Relaxed structures: Hf on CdZnTe2(110)

The contact is strained to fit the semiconductor's face, in one or more orientations, and the learned potential PET-MAD chose the terminations. DFT then relaxed each cell, with the semiconductor's middle held.

A periodic cell with two interfaces (Cd25Hf72Te57Zn25), relaxed in r2SCAN:
179
Lattice="4.4678 6.3763 0 -13.4033 6.3763 0 1.2934 2.8484 44.6589" pbc="T T T"
Te -2.234 1.465 1.117
Zn -8.936 6.376 1.117
Zn -4.468 6.376 1.117
Zn 0 6.376 1.117
Te -11.169 7.841 1.117
Te -6.702 7.841 1.117
Te -2.234 7.841 1.117
Zn -8.936 12.753 1.117
Cd -2.234 3.188 3.351
Te -8.935 4.912 3.351
Te -4.468 4.912 3.351
Te 0 4.912 3.351
Cd -11.169 9.565 3.351
Cd -6.702 9.565 3.351
Cd -2.234 9.565 3.351
Te -8.935 11.288 3.351
Zn -8.936 6.376 5.585
Zn -4.468 6.376 5.585
Zn 0 6.376 5.585
Te -11.169 7.841 5.585
Te -6.702 7.841 5.585
Te -2.234 7.841 5.585
Te 2.234 7.841 5.585
Zn -8.936 12.753 5.585
Te -4.483 4.795 7.613
Te -8.932 4.938 7.758
Te 0.055 4.856 7.816
Cd -6.704 9.614 7.761
Te -9.002 11.258 7.81
Cd -2.303 9.49 7.884
Cd -2.198 3.11 7.969
Cd -11.145 9.367 8.008
Zn -0.014 6.76 9.624
Zn -4.495 6.416 9.716
Zn -9.024 6.404 10.021
Te -6.762 8.003 10.072
Zn -8.883 12.61 10.143
Te -2.34 7.803 10.153
Te -11.228 7.832 10.388
Te 2.331 7.807 10.391
Te -4.94 4.285 11.187
Cd -7.893 10.327 11.302
Cd -3.558 11.049 11.633
Cd -1.198 2.072 13.322
Cd -9.3 11.855 13.289
Te -9.118 8.487 13.636
Te -2.392 5.108 13.724
Hf -5.192 4.231 13.842
Te -3.045 8.86 13.799
Te -6.076 6.887 13.93
Te 1.067 4.278 13.996
Te 0.278 7.821 14.104
Te -6.205 10.998 14.052
Zn -11.675 7.678 14.259
Hf 2.536 6.634 15.747
Hf -3.651 6.729 15.798
Hf -9.492 6.699 15.947
Hf -10.21 9.953 15.87
Hf -2.745 3.313 15.964
Hf -4.309 10.08 16.028
Hf -0.549 5.681 16.127
Hf -7.178 8.808 16.057
Hf 0.185 2.471 16.267
Hf -7.952 12.069 16.251
Hf -1.356 8.907 16.398
Hf -6.548 5.704 16.49
Hf -4.302 4.692 18.24
Hf -5.09 7.966 18.223
Hf 1.646 4.734 18.257
Hf -11.055 7.947 18.28
Hf 0.882 7.876 18.286
Hf -5.814 11.149 18.354
Hf -2.138 6.923 18.596
Hf 3.813 6.953 18.587
Hf -8.806 10.143 18.613
Hf -1.368 3.792 18.653
Hf -8.119 7.051 18.669
Hf -2.901 10.165 18.748
Hf 0.693 2.703 20.64
Hf -5.994 5.937 20.614
Hf -0.778 9.071 20.615
Hf -7.517 12.305 20.646
Hf -0.035 5.911 20.658
Hf -6.758 9.143 20.688
Hf -3.816 8.202 21.041
Hf -3.054 5.016 21.055
Hf 2.898 4.998 21.069
Hf -9.766 8.231 21.082
Hf 2.168 8.172 21.08
Hf -4.551 11.456 21.106
Hf -0.944 3.931 23.024
Hf -1.685 7.197 23.017
Hf -2.447 10.352 22.988
Hf 4.252 7.1 23.07
Hf -7.644 7.165 23.068
Hf -8.413 10.332 23.089
Hf -4.7 6.316 23.414
Hf 0.513 9.457 23.427
Hf 1.231 6.187 23.509
Hf -11.419 9.425 23.503
Hf -5.445 9.483 23.484
Hf -6.19 12.644 23.48
Hf -2.62 5.229 25.251
Hf 2.599 8.317 25.386
Hf -9.327 8.343 25.515
Hf -3.305 8.475 25.462
Hf -4.11 11.628 25.506
Hf -10.088 11.527 25.588
Hf -1.125 10.745 25.742
Hf -0.455 7.475 25.815
Hf 0.291 4.111 25.915
Hf -6.324 7.528 25.869
Hf -7.112 10.676 25.871
Hf -7.869 13.769 25.903
Hf 1.055 9.777 27.598
Hf -4.055 6.508 27.653
Hf 1.709 6.489 27.846
Hf -10.917 9.581 27.895
Hf -4.775 9.659 27.899
Hf -5.704 12.816 28.049
Hf -7.022 5.546 28.122
Te -1.239 5.489 28.101
Hf 3.819 8.597 28.162
Hf -1.754 8.745 28.184
Hf -7.871 8.812 28.153
Hf -8.749 11.947 28.356
Cd -4.787 4.875 30.055
Te 1.15 8.249 30.058
Te -6.476 10.685 30.06
Te -7.611 14.368 30.141
Te -8.177 6.949 30.338
Te -3.692 8.023 30.25
Zn -9.208 9.716 30.332
Te -10.389 11.258 31.99
Te -1.11 4.507 32.149
Zn 1.113 3.14 32.462
Zn -2.688 8.748 32.537
Zn 1.399 9.311 32.716
Te -0.939 10.623 32.671
Te -7.618 8.046 34.425
Cd -0.912 5.902 34.536
Cd -9.782 12.293 34.533
Te -7.697 14.219 34.566
Te 1.327 7.638 34.709
Cd -5.644 6.167 34.79
Te -3.199 7.62 34.776
Cd -5.305 12.888 35.073
Zn -7.654 9.171 36.801
Zn 1.311 9.193 36.847
Te -9.87 10.679 36.83
Te -5.404 10.709 36.793
Zn 1.27 2.855 36.851
Te -0.951 4.304 36.852
Zn -3.15 9.261 36.888
Te -0.929 10.68 36.868
Cd -5.408 6.037 39.074
Cd -0.941 6.037 39.074
Cd 3.527 6.037 39.074
Te -7.642 7.76 39.074
Te -3.174 7.76 39.074
Te 1.293 7.76 39.074
Cd -5.408 12.413 39.074
Te -7.642 14.136 39.074
Zn 1.293 2.848 41.308
Te -0.941 4.313 41.308
Zn -7.642 9.225 41.308
Zn -3.174 9.225 41.308
Zn 1.293 9.225 41.308
Te -9.876 10.689 41.308
Te -5.408 10.689 41.308
Te -0.941 10.689 41.308
Cd -5.408 6.037 43.542
Cd -0.941 6.037 43.542
Cd 3.527 6.037 43.542
Te -7.642 7.76 43.542
Te -3.174 7.76 43.542
Te 1.293 7.76 43.542
Cd -5.408 12.413 43.542
Te -7.642 14.136 43.542

A periodic cell with two interfaces (Cd23Hf69Te52Zn21), relaxed in r2SCAN:
165
Lattice="0 6.3763 0 -17.8711 0 0 -3.7905 1.1542 41.0098" pbc="T T T"
Te -15.637 1.464 1.117
Te -11.169 1.464 1.117
Te -6.702 1.464 1.117
Te -2.234 1.464 1.117
Zn -17.871 6.376 1.117
Zn -13.403 6.376 1.117
Zn -8.935 6.376 1.117
Zn -4.468 6.376 1.117
Cd -15.637 3.188 3.351
Cd -11.169 3.188 3.351
Cd -6.702 3.188 3.351
Cd -2.234 3.188 3.351
Te -17.871 4.912 3.351
Te -13.403 4.912 3.351
Te -8.935 4.912 3.351
Te -4.468 4.912 3.351
Te -15.637 1.464 5.585
Te -11.169 1.464 5.585
Te -6.702 1.464 5.585
Te -2.234 1.464 5.585
Zn -17.871 6.376 5.585
Zn -13.403 6.376 5.585
Zn -8.936 6.376 5.585
Zn -4.468 6.376 5.585
Te -17.829 4.79 7.74
Te -4.474 4.825 7.724
Cd -11.227 3.209 7.781
Te -8.932 4.921 7.818
Te -13.42 4.95 7.844
Cd -6.728 3.106 7.932
Cd -2.23 3.112 7.887
Cd -15.533 3.077 7.964
Zn -4.439 0.378 9.444
Zn -17.937 0.289 9.523
Zn -8.801 0.5 9.568
Te -11.132 1.634 10.111
Te -2.236 1.534 10.194
Te -15.611 1.286 10.285
Te -6.582 1.575 10.302
Zn -13.3 6.184 10.31
Cd -11.934 4.136 11.357
Te -16.52 4.435 13.096
Cd -16.008 1.308 13.174
Cd -13.302 5.829 13.341
Te -10.14 5.751 13.29
Te -3.651 4.598 13.38
Te -13.03 2.559 13.637
Te -7.374 3.67 13.581
Te -1.335 1.294 13.815
Zn -19.022 4.503 14.023
Hf -11.261 0.741 15.51
Hf -17.245 2.789 15.529
Hf -11.243 3.824 15.509
Hf -17.205 6.087 15.538
Hf -5.445 4.377 15.581
Te -5.321 1.377 15.703
Hf -14.547 4.362 15.738
Hf -8.552 2.15 15.781
Hf -8.542 5.189 15.795
Hf -14.402 1.097 15.877
Hf -2.71 2.976 15.902
Hf -2.653 6.131 15.968
Hf -18.538 4.435 17.799
Hf -12.448 5.439 17.775
Hf -18.549 1.225 17.89
Hf -12.358 2.197 17.863
Hf -6.515 6.193 17.897
Hf -6.552 3.096 18.035
Hf -15.786 2.731 18.186
Hf -9.703 3.645 18.202
Hf -15.751 5.897 18.193
Hf -9.663 6.849 18.17
Hf -3.809 1.49 18.405
Hf -3.835 4.608 18.357
Hf -13.912 0.895 20.165
Hf -13.922 4.074 20.182
Hf -1.935 2.929 20.316
Hf -7.899 4.95 20.346
Hf -1.972 6.137 20.274
Hf -7.894 1.756 20.353
Hf -11.158 2.235 20.599
Hf -17.111 4.382 20.62
Hf -11.159 5.422 20.581
Hf -17.088 1.198 20.66
Hf -5.187 3.207 20.818
Hf -5.218 6.407 20.773
Hf -15.294 2.608 22.646
Hf -15.308 5.788 22.562
Hf -3.251 1.438 22.715
Hf -9.284 3.452 22.671
Hf -3.245 4.638 22.664
Hf -9.319 6.68 22.657
Hf -12.561 0.763 22.889
Hf -12.583 3.946 22.907
Hf -18.449 6.095 23.085
Hf -6.576 1.743 23.217
Hf -18.41 2.912 23.165
Hf -6.586 4.974 23.24
Hf -10.921 5.195 24.931
Hf -10.837 1.925 25.021
Hf -4.39 3.314 24.989
Hf -4.339 6.157 25.032
Hf -16.617 1.156 25.082
Hf -16.525 4.427 25.075
Hf -13.883 5.892 25.233
Hf -13.846 2.767 25.423
Hf -8.183 3.309 25.437
Hf -8.229 6.626 25.423
Hf -19.56 4.738 25.674
Hf -19.671 1.542 25.841
Hf -5.989 1.607 26.472
Hf -6.169 4.707 27.202
Hf -11.838 6.738 27.449
Hf -17.538 3.062 27.508
Hf -11.767 3.56 27.465
Te -14.877 1.198 27.644
Te -9.257 5.002 27.622
Hf -14.793 4.539 27.75
Hf -17.561 6.063 27.711
Hf -3.423 3.36 27.78
Hf -3.569 6.283 27.95
Hf -8.499 1.663 28.122
Te -19.39 1.576 29.051
Te -5.856 2.457 29.249
Te -10.892 1.856 29.666
Te -12.866 5.134 29.828
Cd -19.239 4.606 29.977
Cd -15.948 3.31 30.282
Te -16.912 5.998 30.943
Te -8.228 6.183 30.95
Te -3.749 5.879 31.003
Cd -10.421 4.462 31.08
Cd -6.079 4.47 31.393
Te -15.033 2.682 33.045
Te -19.361 2.779 32.999
Zn -17.304 1.128 33.145
Zn -8.22 1.144 33.231
Zn -3.522 1.144 33.157
Te -5.953 2.491 33.317
Te -10.475 2.645 33.255
Zn -12.826 1.556 33.622
Cd -19.428 4.342 35.425
Cd -14.96 4.342 35.425
Cd -10.492 4.342 35.425
Cd -6.024 4.342 35.425
Te -17.194 6.066 35.425
Te -12.726 6.066 35.425
Te -8.258 6.066 35.425
Te -3.791 6.066 35.425
Zn -17.194 1.154 37.659
Zn -12.726 1.154 37.659
Zn -8.258 1.154 37.659
Zn -3.791 1.154 37.659
Te -19.428 2.619 37.659
Te -14.96 2.619 37.659
Te -10.492 2.619 37.659
Te -6.024 2.619 37.659
Cd -19.428 4.342 39.893
Cd -14.96 4.342 39.893
Cd -10.492 4.342 39.893
Cd -6.024 4.342 39.893
Te -17.194 6.066 39.893
Te -12.726 6.066 39.893
Te -8.258 6.066 39.893
Te -3.791 6.066 39.893

A periodic cell with two interfaces (Cd21Hf64Te49Zn20), relaxed in r2SCAN:
154
Lattice="0 6.3763 0 -17.8711 0 0 -4.8194 1.0577 37.772" pbc="T T T"
Te -15.637 1.465 1.117
Te -11.169 1.465 1.117
Te -6.702 1.465 1.117
Te -2.234 1.465 1.117
Zn -17.871 6.376 1.117
Zn -13.403 6.376 1.117
Zn -8.935 6.376 1.117
Zn -4.468 6.376 1.117
Cd -15.637 3.188 3.351
Cd -11.169 3.188 3.351
Cd -6.702 3.188 3.351
Cd -2.234 3.188 3.351
Te -17.871 4.912 3.351
Te -13.403 4.912 3.351
Te -8.935 4.912 3.351
Te -4.468 4.912 3.351
Te -15.637 1.464 5.585
Te -11.169 1.464 5.585
Te -6.702 1.464 5.585
Te -2.234 1.464 5.585
Zn -17.871 6.376 5.585
Zn -13.403 6.376 5.585
Zn -8.935 6.376 5.585
Zn -4.468 6.376 5.585
Cd -6.893 3.504 7.403
Cd -11.232 3.625 7.368
Cd -2.239 3.371 7.643
Te -17.739 4.808 7.653
Te -4.527 4.951 7.766
Te -13.472 5.095 7.908
Te -8.981 5.13 7.923
Cd -15.401 3.059 7.997
Zn -17.84 6.476 9.639
Te -2.36 1.509 9.836
Zn -4.392 5.862 10.254
Te -16.035 1.671 10.53
Te -6.552 1.06 11.075
Cd -4.317 3.28 11.167
Te -9.946 0.363 11.303
Te -11.968 3.652 11.429
Te -19.129 4.872 11.423
Hf -18.178 2.402 12.483
Hf -2.93 0.73 12.616
Hf -5.486 5.418 12.793
Te -8.025 3.845 12.883
Te -15.643 4.596 12.851
Zn -10.87 1.869 13.154
Zn -13.086 6.719 13.177
Hf -10.69 5.117 13.63
Hf -8.191 0.556 13.667
Hf -15.677 1.326 13.719
Hf -5.562 2.296 13.769
Hf -2.919 4.067 13.794
Hf -13.298 3.165 13.862
Hf -18.058 5.963 13.869
Hf -19.499 1.857 15.261
Hf -16.929 3.547 15.414
Hf -4.168 6.445 15.367
Hf -9.317 2.824 15.476
Hf -6.781 4.734 15.515
Hf -14.438 5.612 15.491
Hf -11.866 1.019 15.632
Hf -6.775 1.414 16.421
Hf -4.218 3.273 16.431
Hf -11.888 4.194 16.425
Hf -19.481 5.04 16.423
Hf -16.995 0.524 16.54
Hf -9.347 6.061 16.485
Hf -14.413 2.354 16.601
Hf -2.886 0.984 18.127
Hf -5.47 5.57 18.14
Hf -18.227 2.812 18.176
Hf -8.047 3.753 18.178
Hf -10.597 1.96 18.282
Hf -15.701 4.616 18.259
Hf -13.176 6.366 18.29
Hf -5.471 2.325 19.169
Hf -2.921 4.155 19.195
Hf -8.033 6.911 19.201
Hf -15.705 1.414 19.35
Hf -13.167 3.184 19.343
Hf -10.579 5.112 19.312
Hf -18.254 6.002 19.297
Hf -6.757 4.667 20.85
Hf -4.125 6.463 20.875
Hf -19.53 1.917 20.969
Hf -9.269 2.798 20.987
Hf -16.994 3.705 20.993
Hf -14.419 5.471 21.049
Hf -11.902 0.969 21.169
Hf -6.727 1.331 21.94
Hf -4.236 3.341 21.932
Hf -14.467 2.414 22.099
Hf -11.784 4.164 22.143
Hf -19.504 5.083 22.129
Hf -9.248 5.998 22.134
Hf -16.997 6.812 22.06
Hf -7.796 3.798 23.511
Hf -20.843 0.944 23.586
Hf -5.442 5.611 23.596
Hf -10.438 1.859 23.722
Hf -18.287 2.829 23.673
Hf -15.884 4.528 23.764
Hf -13.341 6.253 23.761
Te -5.447 2.313 24.515
Te -15.793 1.38 24.662
Hf -20.937 4.282 24.692
Hf -13.008 3.232 24.8
Hf -10.498 5.048 24.915
Hf -7.895 6.631 24.919
Hf -18.448 5.853 25.035
Te -8.812 2.813 25.997
Te -12.016 0.918 26.072
Te -19.751 1.928 26.1
Te -14.535 4.87 26.431
Cd -17.125 3.51 26.484
Te -5.069 5.697 26.575
Cd -11.619 3.9 27.397
Cd -20.286 4.762 27.535
Te -9.088 5.88 27.737
Cd -6.868 4.096 27.852
Te -17.792 5.893 28.055
Te -16.006 2.734 29.747
Te -20.407 2.715 29.816
Zn -9.379 0.976 29.895
Te -11.543 2.561 29.907
Te -7.054 2.412 30.015
Zn -18.151 1.195 30.069
Zn -13.888 1.487 30.415
Zn -4.681 1.457 30.402
Cd -20.457 4.246 32.187
Cd -15.989 4.246 32.187
Cd -11.521 4.246 32.187
Cd -7.053 4.246 32.187
Te -18.223 5.97 32.187
Te -13.755 5.97 32.187
Te -9.287 5.97 32.187
Te -4.819 5.97 32.187
Zn -18.223 1.058 34.421
Zn -13.755 1.058 34.421
Zn -9.287 1.058 34.421
Zn -4.819 1.058 34.421
Te -20.457 2.522 34.421
Te -15.989 2.522 34.421
Te -11.521 2.522 34.421
Te -7.053 2.522 34.421
Cd -20.457 4.246 36.655
Cd -15.989 4.246 36.655
Cd -11.521 4.246 36.655
Cd -7.053 4.246 36.655
Te -18.223 5.97 36.655
Te -13.755 5.97 36.655
Te -9.287 5.97 36.655
Te -4.819 5.97 36.655
